Relaxed surfaces of Y2Pd2O7 (Fd-3m)

Miller indices refer to the conventional cell with roughly a = 10.1 Å. A slab's termination, or an adsorbate's site, needn't be the most stable one. Unless it was free, the lattice is the bulk crystal's, which may come from another functional.

A (111) slab (28 O, 8 Pd and 8 Y atoms), relaxed in r2SCAN+rVV10 with the first 19 atoms held:
44
Lattice="7.1517 0 0 -3.5758 6.1935 0 0 0 25.5188" pbc="T T F"
O 1.788 0.729 10.999
O -0.263 4.281 10.999
O 3.839 4.281 10.999
Pd 0 0 11.514
Pd 3.576 0 11.514
Pd -1.788 3.097 11.514
Y 1.788 3.097 11.514
O -0.263 1.913 12.029
O 3.839 1.913 12.029
O 1.788 5.465 12.029
O -1.788 3.4 13.489
O -3.313 6.042 13.489
O -0.263 6.042 13.489
O 1.788 3.097 13.704
Y 0 2.065 14.434
Y 3.576 2.065 14.434
Pd -1.788 5.161 14.434
Y 1.788 5.161 14.434
O 5.364 1.032 15.164
O -0.232 1.93 7.719
O 3.808 1.93 7.719
O 1.788 5.43 7.719
O -1.788 5.161 7.878
Y 1.788 1.008 8.571
Pd 5.364 1.032 8.587
Y -0.021 4.141 8.571
Y 3.597 4.141 8.571
O 1.788 3.097 9.35
O 3.836 0.15 9.575
O 6.892 0.15 9.575
O 5.364 2.797 9.575
O 1.788 0.739 15.347
O -0.254 4.276 15.347
O 3.83 4.276 15.347
O 0.229 2.197 16.85
O 3.347 2.197 16.85
O 1.788 4.897 16.85
Pd 1.788 0.982 17.319
Y 5.364 1.032 17.348
Pd -0.044 4.154 17.319
Pd 3.619 4.154 17.319
O -1.788 3.414 17.877
O -3.301 6.035 17.877
O -0.275 6.035 17.877

A (110) slab (42 O, 12 Pd and 12 Y atoms), relaxed in r2SCAN+rVV10:
66
Lattice="7.1517 0 0 0 10.114 0 0 0 26.0275" pbc="T T F"
Y 1.788 7.899 7.774
O 0.005 8.9 7.801
O 3.57 8.9 7.801
Pd 5.364 8.224 7.949
O 1.108 1.235 8.119
O 2.468 1.235 8.119
O 1.788 6.347 9.19
O 5.364 0.872 9.282
O 5.364 6.731 9.289
Pd 0.081 0.017 9.424
Pd 3.495 0.017 9.424
O 5.364 3.854 9.443
O 1.788 3.608 9.534
O 1.788 9.177 9.634
Y 0.02 4.923 9.667
Y 3.556 4.923 9.667
O 3.895 8.814 10.947
O 6.833 8.814 10.947
O 0.266 1.222 10.976
O 3.31 1.222 10.976
Y 5.364 2.365 11.065
Pd 1.788 2.509 11.244
Y 1.788 7.517 11.244
Pd 5.364 7.536 11.191
O 3.804 6.273 11.472
O 6.924 6.273 11.472
O 0.215 3.693 11.555
O 3.361 3.693 11.555
O 5.364 1.23 13.014
O 1.788 1.534 13.014
O 5.364 4.131 13.014
Pd 3.594 5 13.014
Pd 7.134 5 13.014
O 1.788 5.872 13.014
O 5.364 8.394 13.014
O 1.788 8.762 13.014
Y 3.592 10.072 13.014
Y 7.136 10.072 13.014
O 0.215 3.693 14.472
O 3.361 3.693 14.472
O 3.804 6.273 14.556
O 6.924 6.273 14.556
Pd 1.788 2.509 14.783
Y 1.788 7.517 14.784
Pd 5.364 7.536 14.837
Y 5.364 2.365 14.963
O 0.266 1.222 15.052
O 3.31 1.222 15.052
O 3.895 8.814 15.08
O 6.833 8.814 15.08
Y 0.02 4.923 16.36
Y 3.556 4.923 16.36
O 1.788 9.177 16.393
O 1.788 3.608 16.494
Pd 0.081 0.017 16.603
Pd 3.495 0.017 16.603
O 5.364 3.854 16.584
O 5.364 0.872 16.745
O 5.364 6.731 16.739
O 1.788 6.347 16.837
O 1.108 1.235 17.908
O 2.468 1.235 17.908
Pd 5.364 8.224 18.078
O 0.005 8.9 18.226
O 3.57 8.9 18.226
Y 1.788 7.899 18.254

A (331) slab (70 O, 20 Pd and 20 Y atoms), relaxed in r2SCAN+rVV10 with the first 42 atoms held:
110
Lattice="7.1517 0 0 3.5758 15.5867 0 0 0 26.6624" pbc="T T F"
O 1.788 6.611 11.301
Pd 3.576 5.742 11.506
Pd 7.152 5.742 11.506
Y 5.364 13.536 11.506
Pd 8.94 13.536 11.506
O 5.364 4.874 11.711
O 3.313 12.366 12.052
O 7.414 12.366 12.052
O 1.788 2.413 12.291
O 5.364 2.051 12.376
O 3.839 9.905 12.632
O 6.889 9.905 12.632
Y 3.576 0.82 12.666
Y 7.152 0.82 12.666
O 3.839 7.323 12.7
O 6.889 7.323 12.7
Pd 5.364 8.614 12.666
Y 8.94 8.614 12.666
O 8.94 14.815 13.041
O 5.364 15.177 12.956
O 3.313 4.862 13.28
O 7.414 4.862 13.28
O 5.364 12.354 13.621
Pd 1.788 3.692 13.826
Y 5.364 3.692 13.826
Pd 3.576 11.485 13.826
Pd 7.152 11.485 13.826
O 8.94 10.616 14.031
O 3.313 2.521 14.372
O 7.414 2.521 14.372
O 5.364 8.155 14.611
O 1.788 7.793 14.696
O 3.839 0.06 14.952
O 6.889 0.06 14.952
Y 3.576 6.563 14.986
Y 7.152 6.563 14.986
O 3.313 13.065 15.021
O 7.414 13.065 15.021
Y 5.364 14.356 14.986
Pd 8.94 14.356 14.986
O 5.364 5.332 15.276
O 1.788 4.971 15.361
O 1.788 6.118 7.697
O 5.364 6.428 7.682
O 3.293 14.047 8.012
O 7.434 14.047 8.012
O 3.375 11.545 8.076
O 7.352 11.545 8.076
Pd 8.94 12.732 8.149
Y 5.364 12.79 8.085
Y 3.57 4.953 8.189
Y 7.157 4.953 8.189
O 5.364 3.698 8.275
O 1.788 3.357 8.381
O 3.812 8.865 8.635
O 6.915 8.865 8.635
O 5.364 0.761 9.043
Y 1.788 7.751 9.097
Pd 5.364 7.757 9.149
Pd 7.195 15.53 9.239
Pd 10.684 15.53 9.239
O 5.364 14.699 9.371
O 3.82 6.598 9.754
O 6.907 6.598 9.754
O 5.364 11.931 10.019
O 8.94 12.225 10.013
Y 5.364 2.827 10.238
Y 3.609 10.545 10.173
Y 7.119 10.545 10.173
Pd 1.788 2.884 10.312
O 3.324 4.143 10.34
O 7.403 4.143 10.34
O 3.319 1.57 10.382
O 7.409 1.57 10.382
O 8.94 9.422 10.612
O 5.364 9.069 10.71
O 7.395 14.701 10.979
O 10.484 14.701 10.979
O 3.83 10.608 15.584
O 6.897 10.608 15.584
O 5.364 2.498 15.959
Pd 3.581 1.621 16.176
Pd 7.146 1.621 16.176
Pd 5.364 9.5 16.163
Y 8.94 9.485 16.238
O 1.788 0.76 16.371
O 3.834 8.306 16.669
O 6.893 8.306 16.669
O 8.94 13.811 16.866
O 5.364 13.58 16.988
Pd 1.788 4.4 17.211
O 3.353 5.667 17.231
O 7.374 5.667 17.231
O 3.304 3.196 17.349
O 7.424 3.196 17.349
Y 5.364 4.42 17.291
Y 3.59 12.261 17.369
Y 7.138 12.261 17.369
O 8.94 11.103 17.619
O 5.364 10.802 17.705
O 3.875 0.69 17.905
O 6.853 0.69 17.905
O 8.94 8.077 18.298
Pd 8.94 15.038 18.316
Pd 3.575 7.282 18.353
Pd 7.153 7.282 18.353
Y 5.364 15.164 18.369
O 5.364 6.481 18.642
O 3.417 13.956 18.916
O 7.31 13.956 18.916

A (211) slab (70 O, 20 Pd and 20 Y atoms), relaxed in r2SCAN+rVV10 with the first 40 atoms held:
110
Lattice="7.1517 0 0 0 17.518 0 0 0 25.6226" pbc="T T F"
O 3.839 3.864 10.898
O 6.889 3.864 10.898
O 3.839 17.003 10.898
O 6.889 17.003 10.898
O 1.788 5.324 11.476
O 1.788 9.703 11.476
Y 1.788 2.92 11.779
Pd 5.364 2.92 11.779
O 5.364 9.489 11.779
Pd 1.788 11.679 11.779
Y 5.364 11.679 11.779
O 5.364 13.868 11.779
O 1.788 0.515 12.082
O 1.788 13.654 12.082
O 3.839 1.975 12.66
O 6.889 1.975 12.66
O 3.839 6.355 12.66
O 6.889 6.355 12.66
Pd 0 0 12.811
Pd 3.576 0 12.811
Y 0 8.759 12.811
Y 3.576 8.759 12.811
O 0.263 11.163 12.963
O 3.313 11.163 12.963
O 0.263 15.543 12.963
O 3.313 15.543 12.963
O 5.364 3.864 13.54
O 5.364 17.003 13.54
O 1.788 3.65 13.844
Y 1.788 5.839 13.844
Pd 5.364 5.839 13.844
O 1.788 8.029 13.844
Pd 1.788 14.598 13.844
Y 5.364 14.598 13.844
O 5.364 7.815 14.147
O 5.364 12.194 14.147
O 0.263 0.515 14.724
O 3.313 0.515 14.724
O 0.263 13.654 14.724
O 3.313 13.654 14.724
O 5.364 3.591 7.537
Y 5.364 5.618 7.919
Pd 5.364 14.233 7.886
O 1.788 11.919 7.991
O 1.788 7.577 8.178
O 3.762 0.597 8.541
O 6.966 0.597 8.541
O 3.757 13.563 8.518
O 6.971 13.563 8.518
Y 3.712 2.838 8.816
Y 7.015 2.838 8.816
O 0.128 5.204 8.787
O 3.448 5.204 8.787
Pd 0.086 11.586 8.773
Pd 3.49 11.586 8.773
O 0.215 9.648 8.856
O 3.36 9.648 8.856
O 5.364 15.56 9.413
O 5.364 11.152 9.472
O 1.788 2.31 9.639
Y 1.788 0.013 9.673
Pd 5.364 0.031 9.676
Pd 1.788 8.686 9.655
Y 5.364 8.841 9.746
O 1.788 15.397 9.727
O 5.364 6.442 10.012
O 5.364 1.972 10.053
O 0.265 7.796 10.59
O 3.311 7.796 10.59
O 0.27 12.202 10.633
O 3.306 12.202 10.633
Pd 3.58 5.819 10.707
Pd 7.148 5.819 10.707
Y 0.045 14.68 10.717
Y 3.53 14.68 10.717
Pd 0.028 11.693 14.855
Pd 3.548 11.693 14.855
Y 0.089 2.813 15.039
Y 3.487 2.813 15.039
O 3.842 5.284 14.984
O 6.886 5.284 14.984
O 3.838 9.708 15.018
O 6.889 9.708 15.018
O 1.788 11.084 15.492
O 1.788 15.541 15.561
Pd 1.788 0.002 15.909
Pd 5.364 8.742 15.922
Y 1.788 8.809 15.896
Y 5.364 17.42 15.89
O 5.364 15.182 15.998
O 5.364 2.131 16.137
O 1.788 6.365 16.128
O 1.788 1.938 16.207
O 3.766 7.837 16.7
O 6.961 7.837 16.7
Pd 3.622 5.896 16.805
Pd 7.106 5.896 16.805
O 3.828 12.236 16.779
O 6.9 12.236 16.779
Y 0.204 14.74 16.893
Y 3.372 14.74 16.893
O 0.115 3.947 17.108
O 3.461 3.947 17.108
O 0.153 16.98 17.054
O 3.422 16.98 17.054
Pd 5.364 11.425 17.31
O 5.364 5.608 17.656
O 5.364 9.676 17.674
Y 5.364 3.387 17.851
O 1.788 14.186 18.093
